Relaxed point defects in TlBa2F7 (P212121)

Each is one defect in a periodic cell, named by the atoms that it adds and removes. Nearby atoms may have rearranged, and its site needn't be the most stable one. Unless it was free, the lattice is the bulk crystal's, which may come from another functional.

One interstitial Ag atom (AgBa16F56Tl8, net moment 1 μB), relaxed in r2SCAN with the lattice free:
81
Lattice="8.8949 5.6324 0.0244 -8.9156 5.6663 -0.0115 0.0574 -16.9334 13.1619" pbc="T T T"
F -1.693 5.537 0.024
F 2.755 8.539 0.04
F 2.73 2.882 0.07
F -6.169 5.611 0.212
F 2.761 5.6 0.252
Ba 0.511 1.418 0.424
Ba 0.508 7.078 0.413
F 0.326 -1.274 1.367
F 0.338 4.347 1.374
Tl -1.841 4.078 1.686
Tl 7.048 4.081 1.685
F -3.562 -0.114 1.892
F -3.717 2.828 1.909
F 5.173 2.825 1.961
F -3.584 5.513 1.961
F 7.776 2.074 2.346
F -1.112 2.079 2.357
Ba -5.994 4.192 2.458
Ba 2.918 4.187 2.495
F -6.933 1.599 2.727
F 1.96 1.601 2.755
F -1.937 -1.254 3.827
F -1.929 4.418 3.842
Ba -2.885 1.366 4.125
F 1.143 -0.726 4.234
Ba 6.022 1.379 4.168
F 1.146 4.904 4.239
F 3.622 -2.965 4.64
F 3.745 0.001 4.629
F -5.138 -0.005 4.653
F 3.593 2.69 4.691
Tl 1.928 -4.419 4.929
Tl 1.873 1.258 4.939
F -0.244 -4.117 5.163
F -0.295 1.552 5.233
Ba -0.472 -7.051 6.174
Ba -0.474 -1.514 6.177
F 6.191 -2.847 6.348
F -2.676 -5.579 6.45
F -2.712 -2.941 6.428
F -2.685 -0.061 6.413
F -7.16 -2.915 6.604
F 1.744 -2.934 6.594
F 1.751 -5.673 6.785
F 1.741 -0.006 6.796
Ba 3.984 -1.425 6.874
Ba -4.909 -1.489 6.982
F -4.812 -4.338 7.832
F 3.959 -4.273 7.865
Tl 6.552 -4.286 8.157
Tl -2.643 -4.293 8.317
F -0.577 -8.448 8.53
F -0.767 -5.586 8.47
F -0.764 -2.931 8.504
F -0.615 -0.055 8.498
F -3.307 -6.574 8.936
Ba 1.639 -9.873 9.034
F 5.551 -7.927 9.005
Ba 1.469 -4.263 9
F -6.261 -7.388 9.374
F 2.561 -7.21 9.354
Ag -4.195 -8.7 9.702
F -2.313 -4.369 10.528
Ba -1.513 -12.736 10.677
F -2.338 -10.027 10.67
Ba -1.393 -7.018 10.712
F 3.39 -10.666 10.848
F 3.408 -4.838 10.831
F 0.757 -11.321 11.261
F -8.019 -8.363 11.257
F 0.971 -8.369 11.265
F 0.808 -5.662 11.277
Tl 2.661 -6.907 11.522
Tl 2.561 -12.587 11.58
F -4.145 -7.386 11.683
F 4.817 -7.162 11.826
Ba 5.038 -9.903 12.786
Ba -3.849 -9.957 12.911
F -1.646 -14.081 12.962
F -1.661 -8.411 12.97
F 7.244 -11.396 13.142
